Relaxed structures from a DFT study of these cases:
- a 2-atom W cluster on fluorinated α-Al2O3(0001), with 15.3 bridging F per nm²
- a single W adatom on fluorinated α-Al2O3(0001), with 15.3 bridging F per nm²
- a 3-atom W cluster on fluorinated α-Al2O3(0001), with 15.3 bridging F per nm²
- a 4-atom W cluster on fluorinated α-Al2O3(0001), with 15.3 bridging F per nm²
- a 5-atom W cluster on fluorinated α-Al2O3(0001), with 15.3 bridging F per nm²
- a 6-atom W cluster on fluorinated α-Al2O3(0001), with 15.3 bridging F per nm²

They can include metastable forms and reference structures, such as a clean host or a free molecule. Learned potentials proposed many of the starting structures, and made any amorphous part.

A slab (Al42F42O42W3), relaxed in r2SCAN+rVV10 with the first 28 atoms held:
129
Lattice="12.5758 0 0 -6.2879 10.891 0 0 0 24.8" pbc="T T F"
F 10.911 0.64 2
F 1.388 1.123 2
F 3.873 1.349 2
F 6.419 2.195 2
F 9.472 2.679 2
F -0.618 2.905 2
F 1.928 3.751 2
F 4.981 4.235 2
F 7.466 4.461 2
F -2.564 5.307 2
F 0.489 5.791 2
F 2.975 6.017 2
F 5.521 6.863 2
F -4.002 7.347 2
F -1.516 7.573 2
F 1.03 8.419 2
F 4.082 8.903 2
F 6.568 9.129 2
F -3.462 9.975 2
F -0.409 10.458 2
F 2.077 10.684 2
Al 5.39 1.037 2.824
Al 0.899 2.593 2.824
Al 8.984 4.149 2.824
Al 4.492 5.705 2.824
Al 0.001 7.261 2.824
Al -4.49 8.817 2.824
Al 3.594 10.373 2.824
Al 2.695 0.519 3.153
Al 10.78 2.075 3.153
Al 6.289 3.631 3.152
Al 1.797 5.186 3.152
Al -2.694 6.742 3.153
Al 5.391 8.298 3.153
Al 0.9 9.854 3.152
O 4.28 0.076 4.066
O 6.778 0.555 4.066
O 9.604 0.923 4.067
O -0.212 1.632 4.065
O 2.287 2.112 4.066
O 5.113 2.479 4.066
O 7.873 3.188 4.065
O 10.371 3.667 4.065
O 0.622 4.035 4.066
O 3.381 4.744 4.065
O 5.88 5.224 4.066
O 8.707 5.592 4.065
O -1.11 6.299 4.066
O 1.389 6.779 4.065
O 4.215 7.148 4.066
O 6.975 7.856 4.066
O -3.103 8.336 4.067
O -0.276 8.703 4.065
O 2.483 9.412 4.068
O 4.981 9.892 4.066
O -4.766 10.259 4.068
Al 0 0 4.883
Al 8.085 1.558 4.88
Al 3.594 3.113 4.881
Al -0.898 4.667 4.884
Al 7.187 6.224 4.883
Al 2.696 7.778 4.883
Al -1.794 9.335 4.877
Al 5.391 1.039 5.423
Al 0.898 2.595 5.425
Al 8.985 4.149 5.425
Al 4.492 5.706 5.427
Al 0.001 7.255 5.424
Al -4.491 8.816 5.428
Al 3.594 10.373 5.428
O 8.358 0.113 6.249
O 11.189 0.482 6.243
O 1.111 0.962 6.239
O 3.871 1.667 6.241
O 6.699 2.037 6.241
O 9.198 2.516 6.24
O -0.621 3.224 6.241
O 2.206 3.594 6.242
O 4.705 4.072 6.241
O 7.464 4.782 6.238
O -2.285 5.149 6.241
O 0.214 5.627 6.241
O 2.972 6.337 6.242
O 5.799 6.707 6.241
O 8.299 7.185 6.242
O -1.52 7.89 6.239
O 1.307 8.258 6.237
O 3.806 8.741 6.243
O 6.566 9.449 6.243
O -3.181 9.82 6.248
O -0.684 10.296 6.241
Al 0.901 9.843 7.147
Al 2.69 0.524 7.153
Al 10.783 2.073 7.167
Al 6.292 3.635 7.157
Al 1.797 5.188 7.166
Al -2.696 6.737 7.166
Al 5.391 8.299 7.166
Al 8.092 1.565 7.477
Al 3.59 3.117 7.479
Al -0.897 4.666 7.481
Al 7.185 6.224 7.48
Al 2.697 7.78 7.481
Al -1.797 9.32 7.47
Al -6.285 10.89 7.482
F 7.034 0.411 8.319
F 9.599 1.239 8.31
F -0.481 1.469 8.31
F 2.57 1.951 8.308
F 5.113 2.784 8.297
F 7.602 3.032 8.301
F -1.928 3.511 8.309
F 0.619 4.353 8.309
F 3.11 4.584 8.309
F 6.152 5.066 8.305
F 8.7 5.906 8.309
F -1.383 6.137 8.308
F 1.664 6.627 8.309
F 4.21 7.467 8.312
F 6.701 7.693 8.31
F -2.827 8.179 8.308
F -0.278 9.022 8.302
F 2.204 9.256 8.302
F 5.262 9.736 8.312
F -4.76 10.577 8.304
F -2.255 10.809 8.319
W 5.481 0.705 10.592
W 5.532 2.397 12.133
W 5.677 0.241 12.786

A slab (Al42F42O42W3, net moment 2 μB), relaxed in PBEsol with the first 28 atoms held:
129
Lattice="12.5758 0 0 -6.2879 10.891 0 0 0 24.8" pbc="T T F"
F 10.911 0.64 2
F 1.388 1.123 2
F 3.873 1.349 2
F 6.419 2.195 2
F 9.472 2.679 2
F -0.618 2.905 2
F 1.928 3.751 2
F 4.981 4.235 2
F 7.466 4.461 2
F -2.564 5.307 2
F 0.489 5.791 2
F 2.975 6.017 2
F 5.521 6.863 2
F -4.002 7.347 2
F -1.516 7.573 2
F 1.03 8.419 2
F 4.082 8.903 2
F 6.568 9.129 2
F -3.462 9.975 2
F -0.409 10.458 2
F 2.077 10.684 2
Al 5.39 1.037 2.824
Al 0.899 2.593 2.824
Al 8.984 4.149 2.824
Al 4.492 5.705 2.824
Al 0.001 7.261 2.824
Al -4.49 8.817 2.824
Al 3.594 10.373 2.824
Al 2.695 0.519 3.168
Al 10.78 2.075 3.168
Al 6.289 3.63 3.167
Al 1.798 5.186 3.167
Al -2.694 6.742 3.167
Al 5.39 8.298 3.168
Al 0.9 9.854 3.168
O 4.28 0.077 4.079
O 6.777 0.556 4.079
O 9.605 0.923 4.079
O -0.211 1.633 4.079
O 2.285 2.112 4.08
O 5.114 2.479 4.079
O 7.873 3.189 4.08
O 10.37 3.669 4.079
O 0.623 4.035 4.079
O 3.382 4.745 4.079
O 5.878 5.223 4.08
O 8.707 5.591 4.08
O -1.109 6.301 4.08
O 1.387 6.78 4.08
O 4.216 7.146 4.079
O 6.976 7.856 4.08
O -3.104 8.335 4.08
O -0.275 8.702 4.079
O 2.484 9.413 4.079
O 4.981 9.891 4.079
O -4.767 10.258 4.08
Al 0.001 0 4.904
Al 8.085 1.556 4.906
Al 3.594 3.112 4.904
Al -0.897 4.667 4.904
Al 7.186 6.223 4.902
Al 2.696 7.78 4.904
Al -1.795 9.336 4.902
Al 5.391 1.038 5.439
Al 0.899 2.594 5.439
Al 8.983 4.148 5.439
Al 4.491 5.704 5.439
Al 0.003 7.261 5.438
Al -4.491 8.817 5.439
Al 3.593 10.373 5.439
O 8.36 0.113 6.264
O 11.19 0.483 6.263
O 1.113 0.96 6.264
O 3.868 1.669 6.264
O 6.698 2.039 6.264
O 9.197 2.515 6.264
O -0.623 3.225 6.263
O 2.207 3.595 6.264
O 4.706 4.071 6.264
O 7.464 4.783 6.268
O -2.287 5.152 6.266
O 0.213 5.628 6.266
O 2.97 6.337 6.264
O 5.799 6.709 6.263
O 8.3 7.181 6.269
O -1.52 7.894 6.263
O 1.309 8.263 6.264
O 3.807 8.74 6.264
O 6.564 9.448 6.264
O -3.183 9.818 6.265
O -0.684 10.295 6.264
Al 2.695 0.52 7.191
Al 10.779 2.074 7.192
Al 6.288 3.629 7.194
Al 1.797 5.186 7.192
Al -2.689 6.746 7.178
Al 5.388 8.3 7.19
Al 0.9 9.855 7.191
Al 0 0.001 7.507
Al 8.085 1.557 7.511
Al 3.593 3.112 7.507
Al -0.897 4.665 7.509
Al 7.179 6.224 7.505
Al 2.695 7.779 7.507
Al -1.794 9.339 7.506
F 9.603 1.237 8.348
F -0.483 1.472 8.349
F 2.561 1.956 8.35
F 7.6 3.03 8.347
F -1.932 3.511 8.346
F 6.149 5.069 8.348
F 4.213 7.465 8.349
F -0.28 9.019 8.35
F 7.052 0.399 8.35
F 5.109 2.794 8.35
F 0.62 4.353 8.351
F 3.108 4.583 8.35
F 8.701 5.913 8.367
F -1.386 6.14 8.35
F 1.663 6.624 8.35
F 6.702 7.696 8.351
F -2.825 8.178 8.351
F 2.211 9.25 8.35
F 5.257 9.736 8.35
F -4.771 10.575 8.35
F -2.282 10.807 8.351
W 8.995 5.451 11.379
W 9.868 3.829 12.691
W 7.658 4.281 12.78

A slab (Al42F42O42W3, net moment 2 μB), relaxed in rev-vdW-DF2 with the first 28 atoms held:
129
Lattice="12.5758 0 0 -6.2879 10.891 0 0 0 24.8" pbc="T T F"
F 10.911 0.64 2
F 1.388 1.123 2
F 3.873 1.349 2
F 6.419 2.195 2
F 9.472 2.679 2
F -0.618 2.905 2
F 1.928 3.751 2
F 4.981 4.235 2
F 7.466 4.461 2
F -2.564 5.307 2
F 0.489 5.791 2
F 2.975 6.017 2
F 5.521 6.863 2
F -4.002 7.347 2
F -1.516 7.573 2
F 1.03 8.419 2
F 4.082 8.903 2
F 6.568 9.129 2
F -3.462 9.975 2
F -0.409 10.458 2
F 2.077 10.684 2
Al 5.39 1.037 2.824
Al 0.899 2.593 2.824
Al 8.984 4.149 2.824
Al 4.492 5.705 2.824
Al 0.001 7.261 2.824
Al -4.49 8.817 2.824
Al 3.594 10.373 2.824
Al 2.696 0.519 3.176
Al 10.78 2.075 3.176
Al 6.289 3.63 3.176
Al 1.797 5.186 3.176
Al -2.694 6.742 3.176
Al 5.391 8.298 3.176
Al 0.899 9.854 3.176
O 4.279 0.076 4.09
O 6.778 0.555 4.09
O 9.605 0.924 4.09
O -0.211 1.632 4.09
O 2.287 2.111 4.09
O 5.113 2.48 4.09
O 7.873 3.188 4.09
O 10.372 3.668 4.089
O 0.623 4.036 4.09
O 3.381 4.745 4.09
O 5.879 5.224 4.089
O 8.707 5.592 4.089
O -1.11 6.3 4.09
O 1.388 6.779 4.09
O 4.215 7.148 4.09
O 6.975 7.856 4.09
O -3.103 8.335 4.091
O -0.276 8.703 4.09
O 2.483 9.412 4.09
O 4.982 9.89 4.09
O -4.767 10.259 4.09
Al 0 0 4.917
Al 8.085 1.556 4.92
Al 3.594 3.112 4.917
Al -0.897 4.667 4.917
Al 7.187 6.223 4.916
Al 2.695 7.78 4.918
Al -1.795 9.335 4.918
Al 5.391 1.037 5.457
Al 0.9 2.593 5.457
Al 8.983 4.148 5.457
Al 4.492 5.706 5.457
Al 0.001 7.261 5.457
Al -4.491 8.816 5.458
Al 3.593 10.373 5.457
O 8.359 0.112 6.285
O 11.192 0.484 6.283
O 1.116 0.96 6.287
O 3.868 1.667 6.286
O 6.697 2.04 6.284
O 9.2 2.514 6.283
O -0.622 3.224 6.285
O 2.206 3.597 6.287
O 4.707 4.072 6.284
O 7.46 4.783 6.282
O -2.286 5.152 6.287
O 0.216 5.627 6.287
O 2.97 6.336 6.287
O 5.798 6.71 6.286
O 8.301 7.183 6.288
O -1.522 7.89 6.287
O 1.307 8.264 6.287
O 3.809 8.74 6.287
O 6.563 9.447 6.287
O -3.184 9.819 6.287
O -0.684 10.293 6.285
Al 2.697 0.519 7.216
Al 10.781 2.074 7.211
Al 6.289 3.632 7.21
Al 1.798 5.186 7.217
Al -2.694 6.742 7.215
Al 5.389 8.299 7.216
Al 0.898 9.855 7.216
Al 0.002 0.001 7.535
Al 8.086 1.556 7.544
Al 3.596 3.112 7.537
Al -0.897 4.666 7.536
Al 7.184 6.225 7.534
Al 2.694 7.781 7.537
Al -1.795 9.335 7.536
F 7.033 0.406 8.373
F 9.611 1.213 8.367
F -0.472 1.48 8.379
F 2.554 1.961 8.382
F 5.115 2.783 8.377
F 7.62 3.052 8.357
F -1.942 3.515 8.377
F 0.621 4.339 8.381
F 3.12 4.591 8.381
F 6.139 5.075 8.376
F 8.701 5.896 8.385
F -1.375 6.144 8.383
F 1.653 6.629 8.381
F 4.213 7.454 8.382
F 6.712 7.703 8.381
F -2.839 8.183 8.382
F -0.278 9.006 8.38
F 2.22 9.26 8.381
F 5.246 9.743 8.382
F -4.768 10.564 8.381
F -2.27 10.813 8.382
W 8.478 3.455 11.729
W 9.157 1.293 11.948
W 6.947 1.81 12.092

A slab (Al42F42O42W3, net moment 2 μB), relaxed in PBEsol with the first 28 atoms held:
129
Lattice="12.5758 0 0 -6.2879 10.891 0 0 0 24.8" pbc="T T F"
F 10.911 0.64 2
F 1.388 1.123 2
F 3.873 1.349 2
F 6.419 2.195 2
F 9.472 2.679 2
F -0.618 2.905 2
F 1.928 3.751 2
F 4.981 4.235 2
F 7.466 4.461 2
F -2.564 5.307 2
F 0.489 5.791 2
F 2.975 6.017 2
F 5.521 6.863 2
F -4.002 7.347 2
F -1.516 7.573 2
F 1.03 8.419 2
F 4.082 8.903 2
F 6.568 9.129 2
F -3.462 9.975 2
F -0.409 10.458 2
F 2.077 10.684 2
Al 5.39 1.037 2.824
Al 0.899 2.593 2.824
Al 8.984 4.149 2.824
Al 4.492 5.705 2.824
Al 0.001 7.261 2.824
Al -4.49 8.817 2.824
Al 3.594 10.373 2.824
Al 2.695 0.518 3.168
Al 10.781 2.075 3.168
Al 6.289 3.631 3.167
Al 1.797 5.186 3.167
Al -2.694 6.742 3.168
Al 5.39 8.298 3.167
Al 0.899 9.854 3.168
O 4.281 0.078 4.08
O 6.777 0.557 4.08
O 9.606 0.923 4.08
O -0.211 1.633 4.079
O 2.286 2.111 4.079
O 5.114 2.479 4.081
O 7.873 3.189 4.08
O 10.37 3.667 4.08
O 0.623 4.034 4.079
O 3.382 4.745 4.079
O 5.879 5.223 4.08
O 8.707 5.59 4.08
O -1.109 6.3 4.079
O 1.387 6.779 4.079
O 4.216 7.146 4.08
O 6.975 7.856 4.079
O -3.104 8.335 4.079
O -0.276 8.702 4.079
O 2.484 9.413 4.08
O 4.98 9.891 4.079
O -4.767 10.258 4.08
Al 0.001 0 4.904
Al 8.086 1.556 4.903
Al 3.593 3.112 4.902
Al -0.897 4.668 4.906
Al 7.187 6.225 4.904
Al 2.695 7.78 4.904
Al -1.796 9.335 4.904
Al 5.391 1.037 5.439
Al 0.898 2.593 5.439
Al 8.985 4.149 5.439
Al 4.491 5.707 5.438
Al 0 7.26 5.439
Al -4.491 8.816 5.439
Al 3.595 10.372 5.439
O 8.359 0.112 6.263
O 11.191 0.484 6.263
O 1.114 0.959 6.264
O 3.869 1.669 6.265
O 6.699 2.041 6.269
O 9.194 2.516 6.269
O -0.622 3.224 6.264
O 2.207 3.594 6.264
O 4.704 4.072 6.262
O 7.462 4.778 6.266
O -2.284 5.151 6.264
O 0.215 5.627 6.264
O 2.97 6.336 6.264
O 5.8 6.705 6.266
O 8.299 7.182 6.263
O -1.521 7.893 6.263
O 1.308 8.262 6.264
O 3.808 8.738 6.264
O 6.564 9.448 6.264
O -3.183 9.818 6.264
O -0.684 10.295 6.264
Al 2.695 0.517 7.191
Al 10.783 2.075 7.194
Al 6.283 3.633 7.177
Al 1.796 5.187 7.191
Al -2.692 6.741 7.191
Al 5.391 8.298 7.192
Al 0.898 9.851 7.19
Al 0.001 0 7.507
Al 8.09 1.548 7.506
Al 3.59 3.111 7.506
Al -0.898 4.667 7.511
Al 7.189 6.225 7.509
Al 2.696 7.779 7.507
Al -1.796 9.335 7.506
F 9.605 1.233 8.347
F -0.48 1.471 8.35
F -1.931 3.51 8.347
F 0.621 4.351 8.35
F 3.11 4.582 8.35
F 8.706 5.906 8.346
F -1.381 6.141 8.349
F -2.829 8.18 8.349
F 2.21 9.25 8.35
F -4.77 10.574 8.35
F 7.052 0.399 8.35
F 2.562 1.955 8.351
F 5.111 2.8 8.351
F 7.597 3.023 8.367
F 6.157 5.064 8.351
F 1.664 6.624 8.35
F 4.213 7.463 8.35
F 6.701 7.695 8.351
F -0.28 9.019 8.35
F 5.258 9.735 8.351
F -2.28 10.806 8.35
W 7.809 3.453 11.353
W 8.976 4.875 12.666
W 9.376 2.657 12.778

A slab (Al42F42O42W3, net moment 2 μB), relaxed in rev-vdW-DF2 with the first 28 atoms held:
129
Lattice="12.5758 0 0 -6.2879 10.891 0 0 0 24.8" pbc="T T F"
F 10.911 0.64 2
F 1.388 1.123 2
F 3.873 1.349 2
F 6.419 2.195 2
F 9.472 2.679 2
F -0.618 2.905 2
F 1.928 3.751 2
F 4.981 4.235 2
F 7.466 4.461 2
F -2.564 5.307 2
F 0.489 5.791 2
F 2.975 6.017 2
F 5.521 6.863 2
F -4.002 7.347 2
F -1.516 7.573 2
F 1.03 8.419 2
F 4.082 8.903 2
F 6.568 9.129 2
F -3.462 9.975 2
F -0.409 10.458 2
F 2.077 10.684 2
Al 5.39 1.037 2.824
Al 0.899 2.593 2.824
Al 8.984 4.149 2.824
Al 4.492 5.705 2.824
Al 0.001 7.261 2.824
Al -4.49 8.817 2.824
Al 3.594 10.373 2.824
Al 2.696 0.519 3.176
Al 10.78 2.075 3.176
Al 6.289 3.631 3.176
Al 1.797 5.186 3.176
Al -2.693 6.742 3.176
Al 5.39 8.298 3.176
Al 0.899 9.854 3.176
O 4.279 0.076 4.09
O 6.778 0.556 4.09
O 9.605 0.924 4.089
O -0.212 1.632 4.09
O 2.287 2.111 4.09
O 5.114 2.48 4.091
O 7.872 3.188 4.089
O 10.371 3.667 4.09
O 0.623 4.036 4.09
O 3.381 4.744 4.09
O 5.88 5.223 4.09
O 8.707 5.592 4.09
O -1.11 6.3 4.09
O 1.389 6.779 4.09
O 4.216 7.148 4.091
O 6.974 7.856 4.09
O -3.103 8.335 4.09
O -0.275 8.704 4.09
O 2.483 9.411 4.09
O 4.981 9.89 4.09
O -4.767 10.259 4.091
Al 0 0 4.918
Al 8.086 1.557 4.916
Al 3.594 3.112 4.918
Al -0.897 4.667 4.92
Al 7.187 6.224 4.916
Al 2.695 7.779 4.918
Al -1.795 9.335 4.917
Al 5.391 1.038 5.458
Al 0.899 2.594 5.457
Al 8.984 4.149 5.457
Al 4.492 5.705 5.457
Al 0.001 7.26 5.457
Al -4.491 8.818 5.457
Al 3.593 10.372 5.457
O 8.358 0.11 6.285
O 11.189 0.484 6.284
O 1.115 0.96 6.286
O 3.869 1.668 6.287
O 6.697 2.041 6.288
O 9.197 2.513 6.282
O -0.622 3.224 6.283
O 2.208 3.596 6.285
O 4.709 4.072 6.287
O 7.461 4.779 6.286
O -2.285 5.154 6.283
O 0.217 5.627 6.286
O 2.97 6.335 6.287
O 5.799 6.708 6.287
O 8.3 7.184 6.285
O -1.522 7.894 6.284
O 1.307 8.264 6.287
O 3.809 8.739 6.287
O 6.563 9.447 6.287
O -3.184 9.821 6.287
O -0.682 10.295 6.287
Al 2.695 0.52 7.216
Al 10.78 2.074 7.211
Al 6.289 3.631 7.214
Al 1.796 5.185 7.217
Al -2.693 6.743 7.212
Al 5.39 8.299 7.217
Al 0.898 9.853 7.216
Al 0 0.002 7.537
Al 8.087 1.553 7.534
Al 3.594 3.113 7.537
Al -0.898 4.668 7.543
Al 7.187 6.225 7.535
Al 2.695 7.778 7.537
Al -1.797 9.336 7.536
F 7.042 0.405 8.381
F 9.604 1.222 8.375
F -0.475 1.481 8.379
F 2.552 1.962 8.382
F 5.114 2.785 8.382
F 7.614 3.033 8.385
F -1.957 3.516 8.358
F 0.623 4.335 8.376
F 3.12 4.591 8.38
F 6.148 5.072 8.383
F 8.706 5.895 8.376
F -1.366 6.158 8.37
F 1.652 6.628 8.382
F 4.214 7.452 8.381
F 6.712 7.702 8.381
F -2.841 8.185 8.379
F -0.28 9.007 8.381
F 2.219 9.257 8.381
F 5.245 9.742 8.381
F -4.77 10.565 8.382
F -2.271 10.814 8.381
W 9.435 4.056 11.633
W -1.444 5.523 12.02
W -1.068 3.286 12.176

A slab (Al42F42O42W4), relaxed in r2SCAN+rVV10 with the first 28 atoms held:
130
Lattice="12.5758 0 0 -6.2879 10.891 0 0 0 24.8" pbc="T T F"
F 10.911 0.64 2
F 1.388 1.123 2
F 3.873 1.349 2
F 6.419 2.195 2
F 9.472 2.679 2
F -0.618 2.905 2
F 1.928 3.751 2
F 4.981 4.235 2
F 7.466 4.461 2
F -2.564 5.307 2
F 0.489 5.791 2
F 2.975 6.017 2
F 5.521 6.863 2
F -4.002 7.347 2
F -1.516 7.573 2
F 1.03 8.419 2
F 4.082 8.903 2
F 6.568 9.129 2
F -3.462 9.975 2
F -0.409 10.458 2
F 2.077 10.684 2
Al 5.39 1.037 2.824
Al 0.899 2.593 2.824
Al 8.984 4.149 2.824
Al 4.492 5.705 2.824
Al 0.001 7.261 2.824
Al -4.49 8.817 2.824
Al 3.594 10.373 2.824
Al 2.695 0.519 3.15
Al 10.781 2.075 3.15
Al 6.289 3.631 3.149
Al -2.694 6.742 3.15
Al 5.391 8.298 3.149
Al 0.899 9.854 3.149
Al 1.797 5.186 3.15
O 4.28 0.076 4.065
O 6.778 0.557 4.064
O 9.605 0.923 4.065
O -0.211 1.631 4.065
O 2.286 2.112 4.065
O 5.113 2.479 4.066
O 7.873 3.188 4.065
O 10.371 3.668 4.065
O 0.622 4.035 4.065
O 3.382 4.744 4.064
O 5.88 5.223 4.065
O 8.706 5.59 4.065
O -1.109 6.3 4.065
O 1.388 6.781 4.066
O 4.216 7.147 4.064
O 6.976 7.856 4.064
O -3.103 8.336 4.065
O -0.276 8.703 4.067
O 2.484 9.411 4.066
O 4.981 9.892 4.065
O -4.767 10.259 4.065
Al 0.002 0 4.881
Al 8.086 1.556 4.877
Al 3.593 3.113 4.881
Al -0.898 4.668 4.882
Al 7.187 6.223 4.881
Al 2.698 7.779 4.881
Al -1.797 9.335 4.88
Al 5.388 1.041 5.422
Al 0.898 2.593 5.425
Al 8.984 4.15 5.425
Al 4.494 5.704 5.424
Al 0.002 7.26 5.426
Al -4.49 8.816 5.425
Al 3.595 10.371 5.423
O 8.361 0.113 6.239
O 11.187 0.482 6.242
O 1.112 0.961 6.242
O 3.869 1.669 6.241
O 6.696 2.036 6.244
O 9.197 2.516 6.242
O -0.622 3.224 6.241
O 2.206 3.593 6.241
O 4.705 4.072 6.242
O 7.464 4.778 6.242
O -2.285 5.149 6.242
O 0.212 5.627 6.24
O 2.971 6.333 6.236
O 5.804 6.704 6.237
O 8.301 7.184 6.241
O -1.518 7.894 6.242
O 1.311 8.263 6.247
O 3.804 8.741 6.242
O 6.566 9.448 6.239
O -3.183 9.817 6.242
O -0.686 10.301 6.238
Al 0.891 9.857 7.144
Al 2.695 0.518 7.166
Al 10.782 2.074 7.165
Al 6.288 3.632 7.166
Al 1.795 5.183 7.164
Al -2.693 6.741 7.166
Al 5.393 8.296 7.164
Al 8.086 1.561 7.469
Al 3.593 3.111 7.476
Al -0.897 4.667 7.479
Al 7.187 6.224 7.477
Al 2.702 7.767 7.479
Al -1.796 9.334 7.477
Al -6.288 10.889 7.478
F 7.074 0.394 8.322
F 9.595 1.237 8.314
F -0.487 1.467 8.313
F 2.565 1.956 8.313
F 5.108 2.797 8.313
F 7.599 3.022 8.313
F -1.93 3.51 8.311
F 0.618 4.347 8.309
F 3.108 4.579 8.314
F 6.157 5.069 8.311
F 8.703 5.908 8.312
F -1.383 6.136 8.311
F 1.658 6.621 8.297
F 4.223 7.442 8.286
F 6.709 7.696 8.308
F -2.824 8.18 8.314
F -0.272 9.025 8.298
F 2.221 9.261 8.316
F 5.256 9.734 8.306
F -4.772 10.575 8.312
F -2.279 10.805 8.311
W 2.247 9.402 10.987
W 2.751 6.561 11.892
W 3.987 8.441 12.053
W 0.995 7.95 12.171

A slab (Al42F42O42W4), relaxed in r2SCAN+rVV10 with the first 28 atoms held:
130
Lattice="12.5758 0 0 -6.2879 10.891 0 0 0 24.8" pbc="T T F"
F 10.911 0.64 2
F 1.388 1.123 2
F 3.873 1.349 2
F 6.419 2.195 2
F 9.472 2.679 2
F -0.618 2.905 2
F 1.928 3.751 2
F 4.981 4.235 2
F 7.466 4.461 2
F -2.564 5.307 2
F 0.489 5.791 2
F 2.975 6.017 2
F 5.521 6.863 2
F -4.002 7.347 2
F -1.516 7.573 2
F 1.03 8.419 2
F 4.082 8.903 2
F 6.568 9.129 2
F -3.462 9.975 2
F -0.409 10.458 2
F 2.077 10.684 2
Al 5.39 1.037 2.824
Al 0.899 2.593 2.824
Al 8.984 4.149 2.824
Al 4.492 5.705 2.824
Al 0.001 7.261 2.824
Al -4.49 8.817 2.824
Al 3.594 10.373 2.824
Al 2.696 0.519 3.154
Al 10.78 2.074 3.153
Al 6.288 3.629 3.152
Al 1.798 5.186 3.153
Al -2.693 6.742 3.153
Al 5.39 8.299 3.153
Al 0.899 9.854 3.153
O 4.279 0.076 4.066
O 6.778 0.556 4.065
O 9.604 0.924 4.065
O -0.212 1.632 4.066
O 2.286 2.112 4.066
O 5.113 2.48 4.065
O 7.872 3.189 4.066
O 10.371 3.669 4.066
O 0.622 4.037 4.064
O 3.381 4.744 4.064
O 5.879 5.223 4.065
O 8.706 5.593 4.066
O -1.11 6.299 4.065
O 1.389 6.78 4.066
O 4.215 7.148 4.065
O 6.977 7.855 4.069
O -3.104 8.334 4.069
O -0.276 8.704 4.064
O 2.483 9.412 4.066
O 4.982 9.891 4.065
O -4.767 10.258 4.067
Al 0.001 0 4.881
Al 8.084 1.555 4.882
Al 3.594 3.112 4.882
Al -0.896 4.668 4.879
Al 7.185 6.221 4.876
Al 2.696 7.78 4.882
Al -1.795 9.337 4.882
Al 5.389 1.037 5.426
Al 0.901 2.594 5.426
Al 8.982 4.148 5.423
Al 4.489 5.706 5.424
Al 0.005 7.263 5.423
Al -4.491 8.816 5.429
Al 3.592 10.373 5.425
O 8.359 0.112 6.24
O 11.189 0.483 6.236
O 1.112 0.961 6.24
O 3.869 1.668 6.24
O 6.697 2.039 6.237
O 9.197 2.515 6.236
O -0.623 3.227 6.236
O 2.207 3.596 6.24
O 4.706 4.072 6.234
O 7.464 4.786 6.241
O -2.291 5.153 6.242
O 0.214 5.63 6.24
O 2.971 6.338 6.239
O 5.797 6.712 6.235
O -1.517 7.894 6.235
O 1.308 8.264 6.24
O 3.808 8.741 6.239
O 6.565 9.448 6.241
O -3.184 9.817 6.242
O -0.686 10.296 6.241
O 8.303 7.177 6.258
Al 10.779 2.072 7.148
Al -2.68 6.749 7.142
Al 2.695 0.52 7.165
Al 6.282 3.63 7.155
Al 1.801 5.186 7.164
Al 5.386 8.305 7.163
Al 0.897 9.854 7.164
Al 0.001 0.005 7.477
Al 8.082 1.553 7.479
Al 3.595 3.112 7.479
Al -0.886 4.669 7.476
Al 7.166 6.229 7.469
Al 2.694 7.781 7.478
Al -1.798 9.336 7.481
F 7.052 0.402 8.306
F 9.602 1.243 8.309
F -0.491 1.477 8.302
F 2.566 1.957 8.308
F 5.114 2.794 8.299
F 7.611 3.044 8.283
F -1.947 3.521 8.284
F 0.622 4.353 8.305
F 3.11 4.582 8.307
F 6.147 5.071 8.297
F -1.395 6.137 8.301
F 1.667 6.624 8.306
F 4.211 7.469 8.306
F 6.699 7.694 8.307
F -2.829 8.167 8.3
F -0.283 9.021 8.308
F 2.207 9.248 8.31
F 5.259 9.742 8.309
F -4.775 10.581 8.309
F -2.285 10.802 8.31
F 8.688 5.886 8.353
W 8.97 4.656 10.588
W 9.554 2.446 11.715
W 7.759 3.756 12.385
W -2.407 4.541 12.568
